Relaxed crystal structures

VSbO4 (Pnna), relaxed in r2SCAN:
{"group": "Pnna", "cell": {"a": 5.531, "b": 11.317, "c": 4.79}, "sites": [["V", "4d", 0.1555, 0.25, 0.25], ["Sb", "4c", 0.25, 0, 0.7019], ["O", "8e", 0.0789, 0.0986, 0.4105], ["O", "8e", 0.1601, 0.7021, 0.4982]]}
